Relaxed structures: P63/mmc MoSe2(0001) on R-3c TeO3(0001)

9 cells of MoSe2(0001) on 4 of TeO3(0001), with [1-210] along [11-20]; the film is strained by −1.7% and −1.7% in the plane and +1.2% along its normal. The learned potential PET-MAD placed the film on the substrate, for up to three pairs of terminations. DFT then relaxed up to 6 Å on each side of the interface, with the rest of the substrate held and the rest of the film rigid, and the same atoms of each slab alone.

The interface (36 Mo, 108 O, 72 Se and 36 Te atoms), relaxed in r2SCAN+rVV10:
252
Lattice="-4.883 8.4577 0 -4.883 -8.4577 0 0 0 60.48" pbc="T T F"
O -5.442 -2.263 7.329
O -3 1.966 7.329
O -4.532 -7.328 7.7
O -2.09 -3.1 7.7
O -3.167 -3.913 7.897
O -0.726 0.316 7.897
Te -4.752 -2.859 8.88
Te -7.468 1.417 8.863
Te -2.31 1.37 8.88
Te -5.026 5.646 8.863
O -5.571 -4.357 9.735
O -3.13 -0.128 9.735
O -8.053 -0.121 9.81
O -5.611 4.107 9.81
O -5.755 1.49 9.889
O -3.314 5.719 9.889
O -3.31 -5.697 9.995
O -5.717 -1.55 9.95
O -0.869 -1.468 9.995
O -3.275 2.679 9.95
O -5.696 -6.952 10.063
O -3.254 -2.723 10.063
Te -7.309 -1.466 11.043
Te -4.868 2.763 11.043
Te -4.872 -5.608 11.138
Te -2.43 -1.379 11.138
O -6.589 -2.865 12.137
O -8.908 -1.317 12.129
O -6.467 -0.102 12.124
O -4.148 1.364 12.137
O -6.467 2.912 12.129
O -4.025 4.127 12.124
O -4.137 -7.037 12.176
O -6.47 -5.543 12.158
O -4.028 -4.254 12.161
O -1.696 -2.809 12.176
O -4.029 -1.314 12.158
O -1.586 -0.026 12.161
Te -9.749 0 13.28
Te -4.9 -0.001 13.279
Te -7.307 4.229 13.28
Te -2.459 4.228 13.279
O -5.761 -4.119 14.366
O -3.319 -2.929 14.366
O -5.57 -1.41 14.366
O -8.202 0.11 14.366
O -3.319 0.11 14.366
O -5.761 1.299 14.366
O -0.877 1.299 14.366
O -8.011 2.819 14.366
O -3.128 2.819 14.366
O -5.761 4.339 14.366
O -3.319 5.528 14.366
O -5.57 7.048 14.366
Te -4.883 -2.819 15.452
Te -7.325 1.41 15.452
Te -2.442 1.41 15.452
Te -4.883 5.639 15.452
O -4.006 -6.938 16.539
O -4.197 -4.229 16.539
O -6.447 -2.709 16.539
O -1.564 -2.709 16.539
O -4.005 -1.52 16.539
O -6.638 0 16.539
O -1.755 0 16.539
O -4.005 1.52 16.539
O -6.447 2.709 16.539
O -1.564 2.709 16.539
O -4.197 4.229 16.539
O -4.006 6.938 16.539
Te -4.883 -5.638 17.626
Te -7.325 -1.41 17.626
Te -2.442 -1.41 17.626
Te -4.883 2.819 17.626
O -5.57 -7.048 18.713
O -3.319 -5.528 18.713
O -5.761 -4.339 18.713
O -8.011 -2.819 18.713
O -3.128 -2.819 18.713
O -5.761 -1.299 18.713
O -0.878 -1.299 18.713
O -8.202 -0.11 18.713
O -3.319 -0.11 18.713
O -5.57 1.41 18.713
O -3.319 2.93 18.713
O -5.761 4.119 18.713
Te -2.442 -4.229 19.799
Te -4.883 0 19.799
Te 0 0 19.799
Te -2.442 4.229 19.799
O -4.005 -4.119 20.886
O -6.447 -2.929 20.886
O -4.197 -1.41 20.886
O -6.447 0.11 20.886
O -1.564 0.11 20.886
O -8.889 1.299 20.886
O -4.005 1.299 20.886
O -6.638 2.819 20.886
O -1.755 2.819 20.886
O -4.005 4.339 20.886
O -6.447 5.528 20.886
O -4.197 7.048 20.886
Te -4.872 -2.819 21.966
Te -7.334 1.426 21.99
Te -2.439 1.407 21.979
Te -4.883 5.62 21.995
O -5.592 -4.22 23.022
O -5.717 -1.456 23.023
O -3.354 -5.759 23.129
O -3.307 -2.76 23.079
O -8.166 -2.74 23.051
O -0.895 -1.528 23.092
O -8.021 0.007 23.074
O -3.114 -0.015 23.053
O -5.776 1.502 23.092
O -0.876 1.479 23.1
O -3.32 2.723 23.052
O -5.545 4.226 23.146
Te -7.273 -1.415 24.102
Te -4.976 -5.606 24.184
Te -2.475 -1.426 24.172
Te -4.84 2.754 24.215
O -6.504 -2.811 25.138
O -8.944 -1.345 25.059
O -6.536 -5.45 25.199
O -4.019 -1.303 25.213
O -4.16 1.279 25.191
O -4.074 -4.339 25.327
O -6.456 2.866 25.288
O -4.237 -6.966 25.415
O -1.778 -2.78 25.402
O -6.611 -0.151 25.393
O -1.605 -0.164 25.421
O -4.108 4.018 25.469
Te -9.669 -0.104 26.247
Te -7.343 4.159 26.345
Te -7.363 -3.973 26.413
Te -4.981 -0.054 26.439
O -8.221 -2.64 27.297
O -4.872 -1.47 27.57
O -5.41 1.285 27.564
O -6.543 -4.879 27.74
O -8.085 2.238 28.388
O -6.182 5.256 28.406
Se -4.597 -3.386 29.944
Se -6.216 -0.569 29.965
Se -2.946 -0.544 29.964
Se -7.884 2.245 30.049
Se -1.329 2.23 30.011
Se -4.53 2.271 29.952
Se -2.941 5.061 29.999
Se -4.581 7.885 29.971
Se -6.199 5.121 30.078
Mo -6.197 -2.448 31.647
Mo -3.002 -2.421 31.641
Mo -4.582 0.395 31.628
Mo -6.168 3.173 31.612
Mo -4.611 -5.236 31.664
Mo -7.846 0.341 31.652
Mo -1.312 0.359 31.68
Mo -2.946 3.191 31.679
Mo -4.535 6.041 31.667
Se -4.586 -3.37 33.346
Se -6.194 -0.562 33.319
Se -2.971 -0.555 33.326
Se -4.58 2.249 33.334
Se -7.825 2.257 33.289
Se -6.212 5.074 33.281
Se -7.813 -3.381 33.352
Se -1.323 2.244 33.355
Se -4.571 7.893 33.365
Se -4.572 -5.263 36.577
Se -6.2 -2.444 36.577
Se -2.944 -2.444 36.577
Se -7.827 0.375 36.577
Se -4.572 0.375 36.577
Se -1.317 0.375 36.577
Se -6.2 3.194 36.577
Se -2.944 3.194 36.577
Se -4.572 6.014 36.577
Mo -4.572 -3.384 38.255
Mo -6.199 -0.565 38.255
Mo -2.944 -0.565 38.255
Mo -7.827 2.255 38.255
Mo -4.572 2.255 38.255
Mo -1.316 2.254 38.255
Mo -6.199 5.074 38.255
Mo -2.944 5.074 38.255
Mo -4.572 7.893 38.255
Se -4.572 -5.263 39.932
Se -6.199 -2.444 39.932
Se -2.944 -2.444 39.932
Se -7.827 0.375 39.932
Se -4.572 0.375 39.932
Se -1.316 0.375 39.932
Se -6.199 3.195 39.932
Se -2.944 3.195 39.932
Se -4.572 6.014 39.932
Se -4.574 -3.387 43.217
Se -6.202 -0.567 43.217
Se -2.946 -0.567 43.217
Se -7.83 2.252 43.217
Se -4.574 2.252 43.217
Se -1.319 2.252 43.217
Se -6.202 5.071 43.217
Se -2.946 5.071 43.217
Se -4.574 7.89 43.217
Mo -4.574 -5.266 44.894
Mo -6.202 -2.447 44.894
Mo -2.947 -2.447 44.894
Mo -7.83 0.372 44.894
Mo -4.574 0.372 44.894
Mo -1.319 0.372 44.894
Mo -6.202 3.191 44.894
Mo -2.947 3.191 44.894
Mo -4.574 6.011 44.894
Se -4.574 -3.386 46.571
Se -6.202 -0.567 46.571
Se -2.946 -0.567 46.571
Se -7.83 2.252 46.571
Se -4.574 2.252 46.571
Se -1.319 2.252 46.571
Se -6.202 5.071 46.571
Se -2.946 5.071 46.571
Se -4.574 7.891 46.571
Se -4.573 -5.264 49.848
Se -6.2 -2.444 49.848
Se -2.945 -2.444 49.848
Se -7.828 0.375 49.848
Se -4.573 0.375 49.848
Se -1.317 0.375 49.848
Se -6.2 3.194 49.848
Se -2.945 3.194 49.848
Se -4.572 6.013 49.848
Mo -4.572 -3.384 51.515
Mo -6.2 -0.564 51.515
Mo -2.945 -0.564 51.515
Mo -7.828 2.255 51.515
Mo -4.572 2.255 51.515
Mo -1.317 2.255 51.515
Mo -6.2 5.074 51.515
Mo -2.945 5.074 51.515
Mo -4.572 7.893 51.515
Se -4.572 -5.261 53.189
Se -6.2 -2.442 53.189
Se -2.944 -2.442 53.189
Se -7.828 0.378 53.189
Se -4.572 0.378 53.189
Se -1.317 0.378 53.189
Se -6.2 3.197 53.189
Se -2.944 3.197 53.189
Se -4.572 6.016 53.189

The strained slab of P63/mmc MoSe2(0001) alone (36 Mo and 72 Se atoms), relaxed in r2SCAN+rVV10:
108
Lattice="-4.883 8.4577 0 -4.883 -8.4577 0 0 0 38.4" pbc="T T F"
Se -6.157 -6.219 7.588
Se -7.784 -3.399 7.588
Se -4.529 -3.399 7.588
Se -9.412 -0.58 7.588
Se -6.157 -0.58 7.588
Se -2.901 -0.58 7.588
Se -7.784 2.239 7.588
Se -4.529 2.239 7.588
Se -6.157 5.058 7.588
Mo -4.529 -5.279 9.261
Mo -6.156 -2.46 9.261
Mo -2.901 -2.46 9.261
Mo -7.784 0.359 9.261
Mo -4.529 0.359 9.261
Mo -1.273 0.359 9.261
Mo -6.156 3.179 9.261
Mo -2.901 3.179 9.261
Mo -4.529 5.998 9.261
Se -6.156 -6.219 10.937
Se -7.784 -3.399 10.937
Se -4.529 -3.399 10.937
Se -9.412 -0.58 10.937
Se -6.156 -0.58 10.937
Se -2.901 -0.58 10.937
Se -7.784 2.239 10.937
Se -4.529 2.239 10.937
Se -6.156 5.058 10.937
Se -4.532 -5.278 14.202
Se -6.159 -2.459 14.202
Se -2.904 -2.459 14.202
Se -7.787 0.36 14.202
Se -4.532 0.36 14.202
Se -1.276 0.36 14.202
Se -6.159 3.18 14.202
Se -2.904 3.18 14.202
Se -4.532 5.999 14.202
Mo -6.159 -6.218 15.88
Mo -7.787 -3.399 15.88
Mo -4.531 -3.399 15.88
Mo -9.414 -0.579 15.88
Mo -6.159 -0.579 15.88
Mo -2.904 -0.579 15.88
Mo -7.787 2.24 15.88
Mo -4.531 2.24 15.88
Mo -6.159 5.059 15.88
Se -4.531 -5.278 17.557
Se -6.159 -2.458 17.557
Se -2.904 -2.458 17.557
Se -7.787 0.361 17.557
Se -4.531 0.361 17.557
Se -1.276 0.361 17.557
Se -6.159 3.18 17.557
Se -2.904 3.18 17.557
Se -4.531 5.999 17.557
Se -6.162 -6.221 20.842
Se -7.789 -3.401 20.842
Se -4.534 -3.401 20.842
Se -9.417 -0.582 20.842
Se -6.162 -0.582 20.842
Se -2.906 -0.582 20.842
Se -7.789 2.237 20.842
Se -4.534 2.237 20.842
Se -6.162 5.056 20.842
Mo -4.534 -5.281 22.519
Mo -6.162 -2.462 22.519
Mo -2.906 -2.462 22.519
Mo -7.789 0.358 22.519
Mo -4.534 0.358 22.519
Mo -1.279 0.358 22.519
Mo -6.162 3.177 22.519
Mo -2.906 3.177 22.519
Mo -4.534 5.996 22.519
Se -6.162 -6.22 24.196
Se -7.789 -3.401 24.196
Se -4.534 -3.401 24.196
Se -9.417 -0.582 24.196
Se -6.162 -0.582 24.196
Se -2.906 -0.582 24.196
Se -7.789 2.237 24.196
Se -4.534 2.237 24.196
Se -6.162 5.057 24.196
Se -4.532 -5.278 27.473
Se -6.16 -2.459 27.473
Se -2.905 -2.459 27.473
Se -7.788 0.36 27.473
Se -4.532 0.36 27.473
Se -1.277 0.36 27.473
Se -6.16 3.179 27.473
Se -2.905 3.179 27.473
Se -4.532 5.999 27.473
Mo -6.16 -6.218 29.14
Mo -7.788 -3.398 29.14
Mo -4.532 -3.398 29.14
Mo -9.415 -0.579 29.14
Mo -6.16 -0.579 29.14
Mo -2.904 -0.579 29.14
Mo -7.788 2.24 29.14
Mo -4.532 2.24 29.14
Mo -6.16 5.059 29.14
Se -4.532 -5.276 30.813
Se -6.16 -2.456 30.813
Se -2.904 -2.456 30.813
Se -7.787 0.363 30.813
Se -4.532 0.363 30.813
Se -1.276 0.363 30.813
Se -6.16 3.182 30.813
Se -2.904 3.182 30.813
Se -4.532 6.001 30.813
